Relaxed point defects in Ba3Rh4Zn4 (I-43m)

Each is one defect in a periodic cell, named by the atoms that it adds and removes. Nearby atoms may have rearranged, and its site needn't be the most stable one. Unless it was free, the lattice is the bulk crystal's, which may come from another functional.

One Ba vacancy (Ba14Rh20Zn20), relaxed in r2SCAN:
54
Lattice="-7.8814 0 7.8814 7.8814 7.8814 0 -27.585 -3.9407 3.9407" pbc="T T T"
Zn -1.59 1.481 1.485
Zn 1.585 6.401 1.48
Zn -5.46 2.41 2.423
Zn -2.293 5.371 2.51
Rh -10.856 2.966 2.978
Rh -2.997 2.957 2.96
Rh -12.784 4.912 2.97
Rh -4.913 4.903 2.978
Ba -19.694 0.001 3.648
Ba -7.875 -0.288 3.944
Ba -23.643 -0.045 3.941
Ba -15.774 -0.006 3.925
Ba -11.821 -0.017 3.88
Ba -15.771 3.937 3.945
Ba -7.855 3.843 4.039
Rh -26.619 -2.973 4.911
Rh -20.676 2.973 4.909
Rh -12.797 2.978 4.903
Rh -4.894 2.96 4.922
Rh -10.856 4.903 4.915
Rh -2.997 4.922 4.925
Zn -21.204 -2.376 5.435
Zn -18.228 2.408 5.474
Zn -10.337 2.404 5.477
Zn -5.46 5.458 5.471
Zn -22.147 1.538 6.343
Zn -14.265 1.532 6.349
Zn -17.261 -1.557 6.375
Zn -25.284 -1.437 6.446
Zn -6.398 1.529 6.353
Zn -1.59 6.396 6.4
Rh -22.681 -0.966 6.907
Rh -14.801 -0.964 6.909
Rh -24.598 0.983 6.899
Rh -16.73 0.969 6.912
Rh -8.854 0.973 6.909
Ba -11.848 0.034 7.847
Ba -19.704 0.079 7.802
Ba -23.643 3.94 7.927
Ba -15.774 3.957 7.887
Ba -11.821 4.002 7.899
Ba -19.694 4.233 7.881
Ba -7.875 3.937 8.17
Rh -16.743 -0.968 8.849
Rh -22.681 0.975 8.847
Rh -14.801 0.973 8.846
Rh -24.583 -0.981 8.863
Zn -29.878 -1.435 9.317
Zn -25.284 1.436 9.319
Zn -22.099 -1.509 9.391
Zn -17.261 1.506 9.439
Zn -21.204 2.446 10.257
Zn -25.962 -2.476 10.358
Rh -26.619 2.971 10.855

One Rh vacancy (Ba15Rh19Zn20), relaxed in r2SCAN:
54
Lattice="-7.8814 0 7.8814 7.8814 7.8814 0 -27.585 -3.9407 3.9407" pbc="T T T"
Zn -1.64 1.452 1.453
Zn 1.506 6.345 1.506
Zn -5.449 2.419 2.432
Zn -2.425 5.446 2.421
Rh -10.854 2.974 2.964
Rh -2.951 2.96 2.977
Rh -12.79 4.916 2.973
Rh -4.904 4.898 2.977
Ba -19.73 -0.055 3.914
Ba -15.761 -0.009 3.94
Ba -11.836 0.013 3.927
Ba -7.932 -0.027 3.88
Ba -23.586 0.052 3.946
Ba -7.884 3.948 3.943
Ba -15.819 3.967 3.967
Rh -20.679 2.97 4.891
Rh -12.799 2.974 4.909
Rh -4.904 2.96 4.93
Rh -10.854 4.913 4.909
Rh -2.964 4.913 4.917
Zn -18.25 2.307 5.395
Zn -21.231 -2.435 5.466
Zn -10.303 2.439 5.46
Zn -5.46 5.446 5.457
Zn -6.428 1.452 6.242
Zn -17.271 -1.538 6.374
Zn -25.093 -1.449 6.432
Zn -22.102 1.542 6.399
Zn -14.271 1.531 6.354
Zn -1.514 6.372 6.368
Rh -22.648 -0.95 6.924
Rh -14.799 -0.976 6.906
Rh -24.6 1.002 6.926
Rh -16.743 0.979 6.901
Rh -8.859 0.956 6.904
Ba -11.882 -0.027 7.831
Ba -19.677 3.967 7.826
Ba -19.704 -0.009 7.884
Ba -27.58 0.052 7.94
Ba -23.643 3.935 7.883
Ba -15.709 3.942 7.935
Ba -11.82 3.948 7.879
Ba -7.857 3.877 7.906
Rh -16.738 -0.976 8.846
Rh -24.602 -0.95 8.878
Rh -22.646 0.996 8.88
Rh -14.793 0.967 8.852
Zn -30.007 -1.529 9.4
Zn -22.111 -1.496 9.415
Zn -25.127 1.542 9.424
Zn -17.291 1.531 9.373
Zn -26.06 -2.435 10.294
Zn -21.222 2.466 10.304
Rh -26.635 2.97 10.847

One Zn vacancy (Ba15Rh20Zn19), relaxed in r2SCAN:
54
Lattice="-7.8814 0 7.8814 7.8814 7.8814 0 -27.585 -3.9407 3.9407" pbc="T T T"
Zn -1.542 1.515 1.497
Zn 1.491 6.343 1.491
Zn -5.459 2.429 2.422
Zn -2.377 5.423 2.441
Rh -10.85 2.972 2.97
Rh -2.958 2.961 2.986
Rh -12.788 4.895 2.975
Rh -4.887 4.907 2.995
Ba -15.75 3.863 3.848
Ba -19.739 -0.008 3.905
Ba -15.755 -0.013 3.937
Ba -7.89 -0.045 3.917
Ba -3.962 -0.003 3.919
Ba -7.873 3.943 3.881
Ba -11.807 -0.031 3.956
Ba -23.808 -0.168 4.114
Rh -26.677 -3.011 4.849
Rh -20.684 2.97 4.903
Rh -12.793 2.972 4.913
Rh -4.895 2.961 4.923
Rh -10.852 4.911 4.911
Rh -2.964 4.884 4.918
Zn -21.241 -2.428 5.446
Zn -18.203 2.414 5.441
Zn -10.311 2.424 5.452
Zn -5.441 5.423 5.505
Zn -17.301 -1.475 6.344
Zn -6.385 1.515 6.339
Zn -22.129 1.513 6.356
Zn -14.268 1.566 6.388
Zn -1.527 6.337 6.354
Rh -14.802 -0.952 6.9
Rh -22.635 -0.949 6.944
Rh -24.6 1.014 6.926
Rh -16.738 0.997 6.907
Rh -8.875 0.958 6.888
Ba -27.411 -0.168 7.717
Ba -15.935 4.123 7.709
Ba -7.984 3.973 7.779
Ba -19.707 -0.013 7.889
Ba -11.846 -0.045 7.873
Ba -19.797 3.863 7.895
Ba -11.882 3.943 7.89
Rh -16.744 -0.952 8.842
Rh -14.8 0.985 8.845
Rh -24.581 -0.949 8.89
Rh -22.657 0.994 8.869
Zn -29.983 -1.488 9.425
Zn -22.116 -1.525 9.41
Zn -25.17 1.513 9.397
Zn -17.257 1.566 9.376
Zn -26.08 -2.428 10.284
Zn -21.194 2.387 10.332
Rh -26.623 2.97 10.842
